Relaxed point defects in Bi4B6O15 (C2/c)

Each is one defect in a periodic cell, named by the atoms that it adds and removes. Nearby atoms may have rearranged, and its site needn't be the most stable one. Unless it was free, the lattice is the bulk crystal's, which may come from another functional.

One interstitial Bi atom (B36Bi25O90, charge +2, atomic moments summing to 0.9 μB), loosely relaxed in r2SCAN:
151
Lattice="5.914 -6.7972 -0.0227 5.914 6.7972 -0.0227 -2.6625 0 19.2489" pbc="T T T"
O 4.389 1.807 0.547
B 3.828 -1.384 0.577
O 10.115 -0.523 0.63
B 3.916 3.174 0.56
O 4.191 -2.798 0.664
B 9.463 0.756 0.653
O 8.323 -3.512 0.807
O 2.341 -1.214 0.921
O 8.018 0.859 0.875
O 4.738 -0.505 1.255
O 4.723 4.019 1.39
O 4.296 -5.082 1.528
B 4.541 0.898 1.699
B 10.363 -1.376 1.778
B 4.262 -3.595 1.898
Bi 7.16 -1.485 1.892
Bi 7.042 3.138 1.873
Bi 1.382 0.667 2.085
O 5.609 -3.262 2.452
O 5.739 1.377 2.451
O 5.668 5.901 2.497
O 9.249 -1.321 2.727
O 3.45 0.964 2.68
O 3.213 -3.419 2.832
B 6.141 -3.593 3.8
O 6.302 -0.45 3.849
B 6.175 0.983 3.812
B 6.128 5.49 3.837
O 6.294 -5.016 3.905
O 7.4 -2.843 3.932
Bi 3.688 -1.407 3.93
Bi 9.54 0.834 3.935
Bi 3.638 3.127 3.903
O 6.221 4.059 3.872
O 1.526 -0.608 4.018
O 7.432 1.703 4.051
O 5.239 -3.003 4.837
O 5.237 1.542 4.833
O 5.247 6.066 4.875
O 8.943 -0.586 5.633
O 3.029 1.653 5.62
O 3.041 -2.817 5.659
Bi 6.801 -1.374 5.825
Bi 6.833 3.125 5.818
O 4.213 4.076 5.831
O 4.225 -4.97 5.854
B 4.313 -3.542 5.89
O 4.293 -0.451 5.858
Bi 0.893 0.925 5.915
B 4.324 0.982 5.879
B 4.311 5.504 5.897
O 7.094 -3.605 6.952
O 1.169 -1.313 6.996
O 7.082 0.93 6.954
O 4.771 -3.114 7.221
O 4.758 1.421 7.219
O 4.743 5.918 7.24
Bi 3.292 -1.413 7.823
Bi 9.203 0.85 7.818
Bi 3.315 3.137 7.839
B 5.983 -3.616 7.919
B 5.976 0.914 7.92
B 5.977 5.443 7.93
O 5.747 -4.997 8.395
O 5.751 -0.465 8.398
O 5.751 4.063 8.403
O 8.128 -1.242 8.65
O 2.217 -3.52 8.666
O 2.205 1.025 8.672
O 6.207 -2.718 9.05
B 6.664 -1.34 9.071
O 0.27 -0.446 9.089
B 0.743 0.926 9.104
O 6.196 1.814 9.052
B 6.665 3.187 9.074
B 2.521 -3.203 10.125
O 3.004 -1.836 10.139
B 8.431 -0.94 10.116
O 8.881 0.439 10.139
B 2.516 1.334 10.131
O 2.988 2.705 10.156
O 6.964 -1.04 10.542
O 6.971 3.503 10.536
O 1.047 1.24 10.567
O 3.424 -4.081 10.822
O 3.429 0.454 10.8
O 3.433 4.984 10.813
B 3.204 -0.928 11.271
B 9.098 1.334 11.27
B 3.207 3.605 11.288
Bi 5.885 -3.129 11.353
Bi -0.026 -0.871 11.393
Bi 5.85 1.375 11.352
O 4.388 -5.97 12.001
O 4.444 -1.4 11.962
O 4.421 3.094 11.999
O 2.094 -0.973 12.224
O 7.982 1.325 12.235
O 2.096 3.593 12.251
B 4.849 -5.527 13.321
Bi 2.367 -3.205 13.303
B 4.881 -0.986 13.304
B 4.85 3.537 13.34
O 4.924 -4.101 13.352
Bi 8.274 -0.905 13.362
O 4.994 0.441 13.364
Bi 2.342 1.41 13.389
O 4.869 4.972 13.353
O 6.153 -1.707 13.562
O 0.21 0.556 13.58
O 6.146 2.881 13.617
O 3.948 -1.535 14.327
O 3.932 -6.066 14.4
O 3.932 2.971 14.386
O 1.741 -1.6 15.131
O 1.724 2.829 15.123
O 2.858 -4.065 15.316
Bi 5.534 -3.131 15.257
B 3.072 -0.932 15.339
Bi -0.449 -0.849 15.275
O 2.996 0.495 15.328
O 7.686 0.549 15.283
Bi 5.537 1.387 15.298
B 3.01 -5.487 15.434
B 2.982 3.526 15.392
O 2.867 4.963 15.365
O 0.08 1.146 16.414
O 5.853 -1.03 16.516
O 5.667 3.525 16.5
O 3.509 -1.361 16.688
O 3.575 -5.823 16.799
O 3.383 3.152 16.781
Bi 1.813 -2.821 17.07
Bi 7.911 -0.955 17.323
B 4.719 -0.944 17.443
B -0.946 1.295 17.362
Bi 2.156 1.36 17.391
B 4.615 3.603 17.516
O 4.866 -4.04 17.736
O 4.472 0.472 17.835
O 4.453 4.999 17.982
O 0.936 -1.066 18.348
O 6.786 1.186 18.431
O 1.117 3.656 18.354
B 5.565 -3.088 18.613
O 4.889 -1.814 18.595
O -0.885 0.486 18.576
B -0.549 -0.918 18.69
B 5.233 1.33 18.685
O 4.784 2.689 18.655
Bi 3.054 -4.668 18.995

O in place of one B atom (B35Bi24O91, charge +3), loosely relaxed in r2SCAN:
150
Lattice="5.914 -6.7972 -0.0227 5.914 6.7972 -0.0227 -2.6625 0 19.2489" pbc="T T T"
O 4.398 -2.763 0.499
B 3.803 -1.438 0.549
O 10.205 -0.49 0.514
B 9.796 0.905 0.499
O 4.372 1.813 0.479
B 3.913 3.187 0.521
O 8.323 -3.519 0.861
O 8.326 1.035 0.93
O 2.369 -1.532 1.102
O 4.836 -5.05 1.242
O 4.691 -0.497 1.218
O 4.772 4.051 1.276
B 4.474 0.894 1.626
B 4.576 -3.627 1.659
B 4.492 5.432 1.691
Bi 7.15 -1.367 1.846
Bi 7.241 3.114 1.836
Bi 1.181 0.798 1.976
O 5.777 -3.124 2.385
O 5.624 1.381 2.425
O 5.7 5.973 2.433
O 3.286 0.992 2.529
O 3.461 -3.616 2.615
O 9.306 -1.328 2.624
B 6.21 -3.494 3.74
O 6.335 -4.95 3.782
O 6.254 -0.433 3.829
Bi 9.52 0.873 3.839
B 6.122 0.996 3.76
Bi 3.651 3.19 3.844
O 6.291 4.131 3.82
B 6.174 5.549 3.801
Bi 3.664 -1.444 3.863
O 7.459 -2.775 3.982
O 1.531 -0.499 3.972
O 7.411 1.722 3.956
O 5.261 -2.989 4.768
O 5.232 1.566 4.807
O 5.261 6.114 4.817
O 3.039 -2.849 5.543
O 8.95 -0.554 5.559
O 3.021 1.694 5.585
O 4.247 -4.973 5.76
B 4.319 -3.546 5.815
Bi 6.832 -1.35 5.791
O 4.228 -0.442 5.768
B 4.296 0.993 5.831
Bi 6.81 3.132 5.766
O 4.234 4.111 5.765
B 4.319 5.542 5.837
Bi 0.93 0.901 5.865
O 7.097 -3.58 6.939
O 7.084 0.961 6.928
O 1.199 -1.206 6.966
O 4.76 -3.124 7.157
O 4.742 1.403 7.181
O 4.753 5.947 7.187
Bi 3.342 -1.384 7.835
Bi 9.213 0.875 7.804
Bi 3.309 3.128 7.814
B 5.975 -3.61 7.885
B 0.07 -1.318 7.918
B 5.969 0.927 7.889
O 5.751 -4.999 8.35
O 5.797 4.079 8.313
O 5.748 -0.46 8.356
O 8.122 -1.237 8.63
O 2.233 -3.515 8.655
O 2.208 1.024 8.658
O 6.17 -2.711 9.028
O 6.179 1.827 9.025
B 6.674 3.195 9.035
B 6.653 -1.336 9.051
O 0.252 -0.441 9.079
B 0.739 0.931 9.087
B 2.513 -3.198 10.125
O 2.994 -1.827 10.14
B 8.42 -0.93 10.1
O 8.917 0.438 10.113
B 2.514 1.339 10.125
O 3.02 2.701 10.134
O 6.946 -1.023 10.511
O 1.035 1.255 10.541
O 6.95 3.51 10.502
O 3.404 -4.076 10.831
O 3.402 0.454 10.817
O 3.401 4.988 10.817
B 3.193 -5.464 11.286
B 3.172 -0.925 11.288
B 3.187 3.605 11.282
Bi 5.848 -3.129 11.356
Bi -0.048 -0.862 11.395
Bi 5.851 1.425 11.354
O 4.412 -5.938 12.016
O 4.388 -1.402 12.01
O 4.415 3.157 12.019
O 2.051 -0.976 12.234
O 7.982 1.271 12.207
O 2.056 3.536 12.213
B 4.825 -0.973 13.336
B 4.848 -5.518 13.371
O 4.9 -4.077 13.409
Bi 2.356 -3.177 13.417
Bi 8.282 -0.887 13.36
O 4.901 0.451 13.406
Bi 2.31 1.4 13.398
B 4.859 3.527 13.376
O 4.971 4.96 13.474
O 6.126 -1.659 13.57
O 6.135 2.816 13.601
O 0.209 0.591 13.665
O 3.926 -6.089 14.407
O 3.906 -1.545 14.406
O 3.935 2.961 14.41
O 7.573 0.542 14.965
O 1.712 2.871 15.096
Bi 5.577 -3.027 15.248
O 1.711 -1.733 15.262
Bi 5.535 1.382 15.28
B 2.904 -5.575 15.378
O 2.808 -4.14 15.39
B 2.981 -0.995 15.444
Bi -0.446 -0.914 15.381
O 2.884 0.439 15.387
B 2.979 3.519 15.405
O 2.944 4.954 15.425
O 5.798 -0.973 16.577
O 0.004 1.617 16.61
O 5.693 3.661 16.59
O 3.216 -6.066 16.715
O 3.427 -1.352 16.829
O 3.405 3.063 16.803
Bi 1.9 -3.124 17.326
Bi 7.979 -0.966 17.493
B 4.685 -0.929 17.51
Bi 2.332 1.238 17.499
O -0.968 1.607 17.501
B 4.605 3.594 17.56
O 4.551 -3.832 17.819
O 4.461 0.479 18.003
O 4.282 4.926 18.128
O 6.822 1.263 18.311
O 0.993 3.64 18.338
O 0.686 -1.009 18.436
B 5.497 -3.038 18.729
O 4.869 -1.766 18.692
B 5.392 1.372 18.726
O 4.837 2.7 18.687
B -0.75 -1.057 18.985
O -1.459 0.184 19.214

O in place of one B atom (B35Bi24O91, charge +2, atomic moments summing to 0.9 μB), loosely relaxed in r2SCAN:
150
Lattice="5.914 -6.7972 -0.0227 5.914 6.7972 -0.0227 -2.6625 0 19.2489" pbc="T T T"
O 4.393 -2.761 0.501
B 3.81 -1.429 0.537
O 10.195 -0.489 0.542
B 9.774 0.905 0.511
O 4.386 1.822 0.498
B 3.928 3.197 0.539
O 8.343 -3.506 0.865
O 8.304 1.028 0.926
O 2.382 -1.503 1.066
O 4.796 -5.041 1.235
O 4.714 -0.491 1.185
O 4.786 4.058 1.291
B 4.557 -3.631 1.668
B 4.503 0.892 1.652
B 4.509 5.44 1.729
Bi 7.23 3.116 1.849
Bi 7.164 -1.381 1.877
Bi 1.192 0.873 1.908
O 5.768 -3.143 2.397
O 5.694 1.363 2.408
O 5.721 5.977 2.442
O 3.449 -3.599 2.626
O 3.357 0.964 2.567
O 9.317 -1.329 2.657
O 6.257 -4.944 3.848
B 6.177 -3.505 3.773
Bi 3.635 -1.387 3.849
O 6.288 -0.421 3.841
Bi 9.558 0.893 3.836
B 6.154 1.009 3.76
Bi 3.659 3.18 3.837
O 6.297 4.137 3.83
B 6.179 5.562 3.801
O 7.447 -2.789 3.99
O 1.532 -0.501 4.028
O 7.433 1.743 3.969
O 5.244 -2.949 4.788
O 5.239 1.574 4.795
O 5.251 6.119 4.823
O 3.032 -2.808 5.573
O 8.95 -0.538 5.586
O 3.031 1.721 5.592
O 4.218 -4.944 5.772
B 4.31 -3.516 5.824
Bi 6.828 -1.349 5.801
O 4.223 -0.421 5.766
Bi 0.93 0.896 5.839
B 4.307 1.01 5.827
Bi 6.816 3.166 5.762
O 4.228 4.117 5.768
B 4.316 5.548 5.843
O 7.09 -3.566 6.947
O 7.082 0.963 6.937
O 1.18 -1.273 6.977
O 4.753 -3.113 7.175
O 4.748 1.412 7.181
O 4.75 5.94 7.2
Bi 3.314 -1.388 7.808
Bi 9.208 0.867 7.777
Bi 3.307 3.138 7.796
B 5.973 -3.603 7.893
B 5.969 0.927 7.893
B 5.976 5.462 7.905
O 5.746 -4.986 8.368
O 5.744 -0.456 8.365
O 5.761 4.078 8.365
O 8.117 -1.24 8.637
O 2.215 -3.511 8.66
O 2.205 1.03 8.659
O 6.167 -2.704 9.041
O 6.174 1.824 9.037
B 6.65 -1.329 9.057
O 0.257 -0.436 9.079
B 0.738 0.939 9.084
B 6.661 3.195 9.051
B 2.515 -3.198 10.122
O 2.992 -1.827 10.138
B 8.424 -0.927 10.098
O 8.922 0.438 10.113
B 2.518 1.34 10.122
O 3.018 2.702 10.136
O 6.948 -1.015 10.521
O 1.039 1.255 10.547
O 6.956 3.502 10.521
O 3.416 -4.076 10.818
O 3.408 0.454 10.812
O 3.404 4.99 10.82
B 3.202 -5.465 11.278
Bi 5.844 -3.137 11.345
B 3.173 -0.925 11.282
Bi 5.866 1.412 11.349
B 3.19 3.603 11.279
Bi -0.044 -0.873 11.376
O 4.428 -5.94 12.001
O 4.389 -1.409 12.006
O 4.421 3.148 12.01
O 2.051 -0.968 12.227
O 7.997 1.276 12.205
O 2.06 3.538 12.214
B 4.821 -0.978 13.334
B 4.853 -5.523 13.36
O 4.903 -4.083 13.397
Bi 2.35 -3.178 13.407
Bi 8.285 -0.921 13.362
O 4.894 0.445 13.401
Bi 2.305 1.394 13.406
B 4.862 3.513 13.368
O 4.971 4.948 13.467
O 6.122 -1.663 13.576
O 6.135 2.8 13.596
O 0.211 0.586 13.667
O 3.926 -6.096 14.387
O 3.9 -1.549 14.402
O 3.938 2.941 14.398
O 7.572 0.554 14.936
O 1.705 2.879 15.066
B 2.902 -5.563 15.332
Bi 5.568 -3.032 15.252
O 1.703 -1.735 15.26
Bi 5.522 1.367 15.292
O 2.829 -4.134 15.363
B 2.973 -1 15.444
Bi -0.461 -0.927 15.378
O 2.878 0.435 15.389
B 2.976 3.51 15.39
O 2.954 4.944 15.411
O 5.802 -0.978 16.574
O 0.021 1.622 16.61
O 5.692 3.624 16.562
O 3.154 -6.079 16.669
O 3.427 -1.363 16.826
O 3.396 3.038 16.784
Bi 1.88 -3.112 17.342
B 4.689 -0.937 17.504
Bi 2.331 1.209 17.539
O -0.966 1.628 17.49
B 4.602 3.565 17.539
Bi 7.962 -1.007 17.563
O 4.568 -3.815 17.832
O 4.454 0.471 17.986
O 4.293 4.888 18.091
O 6.81 1.243 18.31
O 1.012 3.648 18.347
O 0.71 -1.038 18.389
B 5.511 -3.028 18.735
O 4.885 -1.756 18.692
B 5.382 1.357 18.723
O 4.828 2.68 18.669
B -0.753 -1.071 18.939
O -1.469 0.145 19.121

O in place of one B atom (B35Bi24O91, charge -2, atomic moments summing to 0.9 μB), loosely relaxed in r2SCAN:
150
Lattice="5.914 -6.7972 -0.0227 5.914 6.7972 -0.0227 -2.6625 0 19.2489" pbc="T T T"
O 4.342 -2.69 0.496
B 3.847 -1.325 0.492
O 10.229 -0.426 0.474
B 9.749 0.944 0.474
O 4.333 1.845 0.502
B 3.844 3.211 0.495
O 8.292 -3.492 0.908
O 2.38 -1.245 0.92
O 8.286 1.038 0.896
O 4.736 -4.973 1.176
O 4.748 -0.44 1.167
O 4.744 4.097 1.176
B 4.512 -3.592 1.645
B 10.428 -1.32 1.622
B 4.514 0.938 1.645
Bi 7.192 -1.406 1.821
Bi 7.196 3.138 1.792
Bi 1.288 0.869 1.854
O 5.738 -3.131 2.365
O 5.736 1.401 2.371
O 5.73 5.957 2.358
O 3.398 -3.529 2.582
O 9.323 -1.269 2.579
O 3.405 0.977 2.592
B 6.171 -3.481 3.744
B 6.156 1.038 3.739
B 6.174 5.58 3.725
O 6.279 -4.912 3.849
Bi 3.635 -1.334 3.815
O 6.278 -0.385 3.849
Bi 9.582 0.926 3.81
Bi 3.633 3.207 3.806
O 6.273 4.148 3.791
O 7.444 -2.76 3.926
O 1.527 -0.495 3.939
O 7.432 1.762 3.941
O 5.248 -2.896 4.744
O 5.208 1.614 4.747
O 5.237 6.147 4.742
O 3.002 -2.82 5.41
O 8.927 -0.534 5.415
O 2.995 1.748 5.577
O 4.198 -0.38 5.749
Bi 6.833 3.173 5.725
O 4.194 4.128 5.683
B 4.263 5.547 5.734
O 4.242 -4.878 5.781
B 4.291 -3.422 5.774
Bi 6.828 -1.252 5.814
B 4.289 1.048 5.801
Bi 0.859 1 5.864
O 7.04 0.929 6.84
O 1.157 -1.301 6.889
O 6.962 -3.7 7.017
O 4.705 -2.906 7.084
O 4.746 1.445 7.146
O 4.704 5.912 7.096
B 5.907 5.335 7.69
B 5.978 0.934 7.83
B 5.764 -3.58 7.909
Bi 3.27 -1.175 7.937
Bi 9.368 1.041 7.887
Bi 3.166 3.015 7.904
O 5.795 3.97 8.207
O 5.729 -0.438 8.346
O 5.326 -4.814 8.454
O 2.292 -3.524 8.644
O 8.081 -1.291 8.68
O 2.49 1.044 8.747
O 0.047 -0.592 8.957
O 6.249 1.796 8.996
B 6.715 3.168 8.998
O 6.084 -2.664 9.055
B 6.63 -1.312 9.08
O 1.257 -0.839 9.475
B 2.56 -3.211 10.123
B 8.4 -0.932 10.109
O 8.936 0.432 10.129
O 3.201 -1.903 10.197
B 2.49 1.314 10.2
O 2.973 2.731 10.223
O 6.922 -0.964 10.533
O 6.994 3.525 10.451
O 3.398 -4.115 10.863
O 3.491 0.416 10.901
O 3.377 5.01 10.874
O 1.203 1.292 10.992
Bi 5.879 -3.428 11.219
B 9.078 1.307 11.297
B 3.18 3.643 11.343
B 3.323 -0.986 11.36
Bi 5.846 1.355 11.353
Bi 0.082 -0.68 11.576
O 4.391 -5.902 12.068
O 4.521 -1.48 12.081
O 4.402 3.127 12.056
O 7.95 1.246 12.217
O 2.178 -1.042 12.303
O 2.052 3.611 12.306
B 4.842 -5.526 13.429
B 4.908 -1.04 13.416
Bi 8.224 -0.958 13.405
O 4.976 0.406 13.433
Bi 2.367 1.396 13.375
B 4.878 3.521 13.393
O 4.982 -4.107 13.481
Bi 2.367 -3.174 13.461
O 4.987 4.948 13.472
O 0.225 0.533 13.634
O 6.146 2.806 13.64
O 6.173 -1.676 13.806
O 3.93 -1.591 14.438
O 3.935 2.952 14.429
O 3.938 -6.104 14.45
O 1.72 -1.735 15.212
O 7.641 0.534 15.228
O 1.727 2.806 15.229
O 2.897 -4.118 15.411
Bi 5.533 -3.157 15.405
Bi -0.414 -0.936 15.435
O 2.899 0.414 15.381
Bi 5.523 1.355 15.358
O 2.921 4.946 15.385
B 2.998 -5.548 15.471
B 2.993 -1.007 15.45
B 3.002 3.516 15.455
O 5.747 -0.951 16.608
O -0.147 1.3 16.62
O 5.76 3.589 16.572
O 3.436 -5.938 16.831
O 3.414 -1.399 16.823
O 3.435 3.128 16.815
Bi 1.982 -3.127 17.405
Bi 7.87 -0.841 17.376
Bi 1.98 1.396 17.377
B 4.651 3.617 17.532
B 4.633 -0.915 17.552
B -1.258 1.344 17.573
O 4.416 -4.069 18.017
O 4.403 0.47 18.015
O 4.419 5.002 17.998
O 0.874 -1.009 18.278
O 6.785 1.253 18.253
O 0.866 3.533 18.286
B 5.315 -3.178 18.701
O 4.818 -1.813 18.696
B -0.594 -0.916 18.719
O -1.072 0.452 18.72
B 5.315 1.352 18.69
O 4.852 2.726 18.673

O in place of one Bi atom (B36Bi23O91, charge +1, atomic moments summing to 1.7 μB), loosely relaxed in r2SCAN:
150
Lattice="5.914 -6.7972 -0.0227 5.914 6.7972 -0.0227 -2.6625 0 19.2489" pbc="T T T"
O 4.353 -2.686 0.487
B 3.839 -1.328 0.48
O 10.165 -0.431 0.5
B 9.736 0.96 0.488
O 4.317 1.831 0.513
B 3.823 3.199 0.486
O 8.278 -3.491 0.905
O 2.372 -1.262 0.914
O 8.259 1.061 0.909
O 4.725 -4.962 1.209
O 4.739 -0.446 1.193
O 4.728 4.084 1.188
B 4.539 -3.559 1.645
B 10.392 -1.326 1.614
Bi 7.141 -1.349 1.705
B 4.506 0.94 1.653
Bi 7.252 3.103 1.801
Bi 1.281 0.782 1.95
O 5.751 -3.047 2.371
O 5.703 1.417 2.405
O 5.64 5.982 2.392
O 3.433 -3.47 2.614
O 9.284 -1.361 2.602
O 3.392 0.987 2.612
Bi 3.731 3.393 3.633
O 6.171 -4.971 3.681
B 6.176 -3.546 3.717
B 6.208 1.044 3.735
Bi 3.667 -1.356 3.808
O 1.57 -0.648 3.751
O 6.335 -0.386 3.83
Bi 9.795 0.919 3.845
O 6.181 4.104 3.802
B 6.165 5.55 3.756
O 7.448 1.784 3.94
O 7.47 -2.86 4.005
O 5.27 -2.991 4.783
O 5.226 1.574 4.819
O 5.268 6.094 4.795
O 3.065 -2.686 5.56
O 9.003 -0.523 5.567
O 2.341 1.651 5.632
Bi 6.94 -1.382 5.676
Bi 6.926 3.211 5.727
O 4.146 4.071 5.7
O 4.038 -4.877 5.782
B 4.313 -3.478 5.83
O 4.271 -0.374 5.803
B 4.347 5.508 5.79
B 4.727 0.889 5.912
O 1.247 1.815 6.189
O 7.154 -3.613 7.02
O 1.165 -1.403 7.011
O 7.131 0.962 6.968
O 4.769 -3.107 7.178
O 4.804 1.456 7.185
O 4.716 5.789 7.211
Bi 9.3 0.863 7.734
Bi 3.184 -1.282 7.822
B 5.892 -3.64 7.948
B 0.08 -1.348 7.924
B 6.059 0.911 7.954
Bi 3.582 3.422 8.021
O 5.729 -4.996 8.397
O 5.801 -0.462 8.374
O 5.746 4.044 8.477
O 8.172 -1.296 8.635
O 2.217 -3.53 8.693
O 2.215 0.958 8.691
O 6.213 -2.735 9.029
B 6.677 -1.362 9.055
O 0.234 -0.449 9.062
B 0.747 0.906 9.071
O 6.195 1.793 9.094
B 6.703 3.146 9.128
B 2.547 -3.216 10.148
B 8.45 -0.944 10.118
O 8.924 0.419 10.13
B 2.517 1.293 10.122
O 3.023 2.68 10.14
O 3.007 -1.837 10.155
O 6.985 -1.057 10.513
O 1.045 1.231 10.555
O 6.991 3.471 10.573
O 3.448 -4.097 10.833
O 3.426 0.436 10.834
O 3.448 4.949 10.796
B 3.205 -5.483 11.298
B 3.205 -0.941 11.308
B 3.203 3.582 11.308
Bi 5.87 -3.153 11.431
Bi -0.023 -0.858 11.455
Bi 5.875 1.378 11.462
O 4.418 -5.968 12.033
O 4.426 -1.425 12.028
O 4.414 3.102 12.03
O 8.007 1.283 12.237
O 2.083 3.551 12.237
O 2.094 -0.98 12.265
B 4.859 -5.564 13.388
O 4.965 -4.133 13.44
Bi 2.333 -3.183 13.442
B 4.858 -1.034 13.389
Bi 8.259 -0.913 13.444
Bi 2.34 1.34 13.445
B 4.851 3.503 13.387
O 4.954 4.931 13.447
O 4.958 0.396 13.458
O 6.134 -1.749 13.623
O 0.218 0.516 13.643
O 6.127 2.78 13.614
O 3.929 -6.124 14.425
O 3.925 -1.601 14.417
O 3.919 2.938 14.419
O 1.718 -1.746 15.214
O 7.632 0.525 15.191
O 1.711 2.782 15.219
B 2.994 -5.554 15.45
O 2.897 -4.126 15.379
Bi 5.511 -3.177 15.378
B 2.992 -1.027 15.445
Bi -0.405 -0.938 15.413
O 2.89 0.401 15.381
Bi 5.501 1.354 15.386
O 2.882 4.934 15.391
B 2.986 3.502 15.451
O 5.759 -0.969 16.576
O -0.164 1.288 16.632
O 5.75 3.58 16.567
O 3.419 -5.937 16.817
O 3.425 -1.41 16.806
O 3.422 3.121 16.809
Bi 1.977 -3.138 17.389
Bi 7.894 -0.858 17.381
Bi 1.968 1.398 17.408
B 4.643 -0.921 17.522
B 4.638 3.616 17.526
B 4.63 -5.452 17.555
O 4.403 -4.067 18.003
O 4.418 0.463 17.999
O 4.413 5.007 17.987
O 0.87 -0.994 18.283
O 6.784 1.268 18.274
O 0.865 3.513 18.285
B 5.308 -3.195 18.693
O 4.826 -1.818 18.677
B -0.607 -0.917 18.722
O -1.095 0.456 18.737
B 5.312 1.361 18.678
O 4.834 2.728 18.675

O in place of one Bi atom (B36Bi23O91, charge -5), loosely relaxed in r2SCAN:
150
Lattice="5.914 -6.7972 -0.0227 5.914 6.7972 -0.0227 -2.6625 0 19.2489" pbc="T T T"
O 4.398 -2.71 0.425
B 3.888 -1.335 0.373
O 10.263 -0.378 0.403
B 9.744 0.974 0.435
O 4.477 1.908 0.372
B 3.865 3.243 0.385
O 8.359 -3.475 0.772
O 2.493 -1.29 0.823
O 8.28 0.976 0.808
O 4.869 -0.421 0.912
O 4.755 4.168 0.955
O 4.687 -4.968 1.177
B 4.644 0.92 1.483
B 4.476 -3.599 1.627
B 10.408 -1.316 1.568
Bi 7.175 -1.402 1.746
Bi 7.058 3.34 1.891
O 3.552 0.921 2.344
O 5.853 1.365 2.261
O 5.603 -3.046 2.406
O 9.237 -1.272 2.436
O 5.647 5.872 2.371
O 3.333 -3.593 2.533
Bi 3.344 -0.969 3.621
Bi 9.708 1.047 3.609
O 5.343 3.82 3.59
B 5.813 5.197 3.606
B 6.186 1.051 3.673
B 5.916 -3.463 3.776
O 6.436 -0.349 3.754
Bi 3.306 2.687 3.773
O 5.837 -4.883 3.865
O 1.357 -1.943 3.88
O 7.361 1.908 3.942
O 7.243 -2.848 4.05
O 2.022 0.55 4.123
O 5.103 1.48 4.709
O 5.036 -2.84 4.822
O 5.241 6.003 4.772
Bi 6.703 3.33 5.511
O 4.063 -4.896 5.737
Bi 6.747 -1.388 5.674
O 8.932 -0.507 5.688
Bi 0.794 0.923 5.732
O 4.188 -0.424 5.816
O 4.053 4.114 5.808
B 4.25 5.515 5.839
B 4.218 -3.464 5.881
O 2.936 -2.798 5.939
B 4.322 0.989 5.941
O 3.059 1.766 5.97
O 7.14 1.113 6.937
O 7.12 -3.458 7.001
O 1.19 -1.153 6.999
O 4.798 -3.142 7.236
O 4.872 1.418 7.225
O 4.787 5.936 7.188
Bi 9.208 0.869 7.591
Bi 3.293 -1.424 7.688
Bi 3.345 3.163 7.694
B 6.02 -3.563 7.945
B 0.089 -1.285 7.937
B 6.074 0.98 7.908
O 5.871 -0.4 8.395
O 5.843 4.124 8.395
O 5.818 -4.926 8.458
O 8.174 -1.224 8.715
O 2.259 -3.47 8.757
O 2.226 1.035 8.771
O 6.191 -2.648 9.106
B 6.723 -1.292 9.091
O 0.249 -0.395 9.119
B 0.779 0.966 9.135
O 6.24 1.868 9.093
B 6.721 3.24 9.085
B 8.493 -0.888 10.138
B 2.562 -3.156 10.184
O 3.005 -1.791 10.221
O 8.948 0.474 10.169
B 2.549 1.365 10.185
O 2.988 2.731 10.234
O 7.002 -0.99 10.596
O 6.982 3.535 10.605
O 1.058 1.244 10.655
O 3.466 -4.043 10.885
O 3.461 0.484 10.886
O 3.474 5.014 10.868
B 3.235 -5.445 11.316
B 3.231 -0.909 11.334
B 3.228 3.622 11.334
Bi 5.931 -3.094 11.403
Bi 0.004 -0.835 11.427
Bi 5.93 1.435 11.39
O 4.454 -5.939 12.043
O 4.462 -1.4 12.035
O 4.452 3.127 12.049
O 2.128 -0.929 12.307
O 8.033 1.332 12.254
O 2.126 3.624 12.307
B 4.898 -5.563 13.404
Bi 2.366 -3.196 13.442
B 4.9 -1.029 13.398
Bi 8.279 -0.927 13.416
Bi 2.365 1.342 13.434
B 4.894 3.505 13.41
O 5.004 -4.137 13.477
O 4.997 0.399 13.475
O 4.989 4.933 13.482
O 6.17 -1.739 13.613
O 0.255 0.52 13.648
O 6.169 2.798 13.626
O 3.962 -6.146 14.419
O 3.956 -1.613 14.402
O 3.957 2.925 14.426
O 7.646 0.545 15.12
O 1.73 -1.74 15.161
O 1.732 2.799 15.162
O 2.941 -4.14 15.349
O 2.929 0.39 15.329
B 3.006 -5.57 15.424
Bi 5.531 -3.236 15.436
B 3.011 -1.039 15.413
Bi 5.542 1.297 15.427
B 3.005 3.5 15.434
O 2.928 4.929 15.357
Bi -0.385 -0.947 15.451
O 5.776 -0.908 16.525
O -0.173 1.34 16.517
O 5.733 3.599 16.579
O 3.414 -5.965 16.791
O 3.439 -1.413 16.768
O 3.406 3.122 16.806
Bi 1.958 1.355 17.433
Bi 1.952 -3.164 17.451
B 4.655 -0.902 17.474
Bi 7.932 -0.903 17.482
B -1.26 1.327 17.544
B 4.621 3.62 17.545
O 4.407 -4.051 17.923
O 4.412 0.5 17.918
O 4.381 5.022 17.993
O 0.912 -1.049 18.133
O 0.87 3.502 18.109
O 6.79 1.324 18.19
B 5.328 -3.184 18.623
O 4.877 -1.793 18.597
O -0.993 0.477 18.637
B -0.608 -0.868 18.733
B 5.3 1.378 18.679
O 4.82 2.743 18.679
